Relaxed crystal structures

TlTaBr6 (F-43m), relaxed in rev-vdW-DF2:
{"group": "F-43m", "cell": {"a": 10.348}, "sites": [["Tl", "4a", 0, 0, 0], ["Ta", "4c", 0.25, 0.25, 0.25], ["Br", "24g", 0.006, 0.25, 0.25]]}

Tl2ZrBr6 (P4/mnc), relaxed in rev-vdW-DF2:
{"group": "P4/mnc", "cell": {"a": 7.248, "c": 10.971}, "sites": [["Zr", "2a", 0, 0, 0], ["Tl", "4d", 0, 0.5, 0.25], ["Br", "4e", 0, 0, 0.2417], ["Br", "8h", 0.3029, 0.1987, 0]]}

Tl2LaBr5 (Pnma), relaxed in rev-vdW-DF2:
{"group": "Pnma", "cell": {"a": 13.223, "b": 9.311, "c": 8.442}, "sites": [["Tl", "8d", 0.6707, 0.4911, 0.5657], ["La", "4c", 0.5078, 0.25, 0.0794], ["Br", "4c", 0.0035, 0.25, 0.0636], ["Br", "4c", 0.7876, 0.25, 0.34], ["Br", "4c", 0.6914, 0.25, 0.8786], ["Br", "8d", 0.5746, 0.547, 0.1752]]}

Tl3Zr2Br9 (P63/m), relaxed in rev-vdW-DF2:
{"group": "P6_3/m", "cell": {"a": 7.567, "c": 17.962}, "sites": [["Tl", "2a", 0, 0, 0.25], ["Tl", "4f", "1/3", "2/3", 0.5588], ["Zr", "4f", "1/3", "2/3", 0.3338], ["Br", "6h", 0.4516, 0.4404, 0.25], ["Br", "12i", 0.1084, 0.332, 0.4136]]}

Tl2HfBr6 (P4/mnc), relaxed in rev-vdW-DF2:
{"group": "P4/mnc", "cell": {"a": 7.246, "c": 10.917}, "sites": [["Hf", "2a", 0, 0, 0], ["Tl", "4d", 0, 0.5, 0.25], ["Br", "4e", 0, 0, 0.2408], ["Br", "8h", 0.2989, 0.2003, 0]]}

Tl3Hf2Br9 (P63/m), relaxed in rev-vdW-DF2:
{"group": "P6_3/m", "cell": {"a": 7.569, "c": 17.751}, "sites": [["Tl", "2a", 0, 0, 0.25], ["Tl", "4f", "1/3", "2/3", 0.56], ["Hf", "4f", "1/3", "2/3", 0.3336], ["Br", "6h", 0.4525, 0.442, 0.25], ["Br", "12i", 0.1109, 0.3333, 0.4128]]}

RbTl4Br5 (P4/mmm), relaxed in rev-vdW-DF2:
{"group": "P4/mmm", "cell": {"a": 4, "c": 39.907}, "sites": [["Rb", "2g", 0, 0, 0.0518], ["Tl", "2g", 0, 0, 0.1532], ["Tl", "2g", 0, 0, 0.2523], ["Tl", "2g", 0, 0, 0.3514], ["Tl", "2g", 0, 0, 0.4505], ["Br", "1c", 0.5, 0.5, 0], ["Br", "2h", 0.5, 0.5, 0.1033], ["Br", "2h", 0.5, 0.5, 0.2027], ["Br", "2h", 0.5, 0.5, 0.3019], ["Br", "2h", 0.5, 0.5, 0.4009], ["Br", "1d", 0.5, 0.5, 0.5]]}

RbTl4Br5 (Immm), relaxed in rev-vdW-DF2:
{"group": "Immm", "cell": {"a": 4.733, "b": 6.686, "c": 23.654}, "sites": [["Rb", "2a", 0, 0, 0], ["Tl", "4i", 0, 0, 0.2018], ["Tl", "4i", 0, 0, 0.3996], ["Br", "2d", 0.5, 0, 0.5], ["Br", "4j", 0.5, 0, 0.103], ["Br", "4j", 0.5, 0, 0.3012]]}

RbTl4Br5 (Cmcm), relaxed in rev-vdW-DF2:
{"group": "Cmcm", "cell": {"a": 21.398, "b": 12.396, "c": 5.175}, "sites": [["Rb", "4c", 0, 0.3851, 0.25], ["Tl", "8g", 0.2025, 0.3873, 0.25], ["Tl", "8g", 0.4007, 0.3864, 0.25], ["Br", "4c", 0, 0.1209, 0.25], ["Br", "8g", 0.1991, 0.1307, 0.25], ["Br", "8g", 0.3985, 0.1275, 0.25]]}
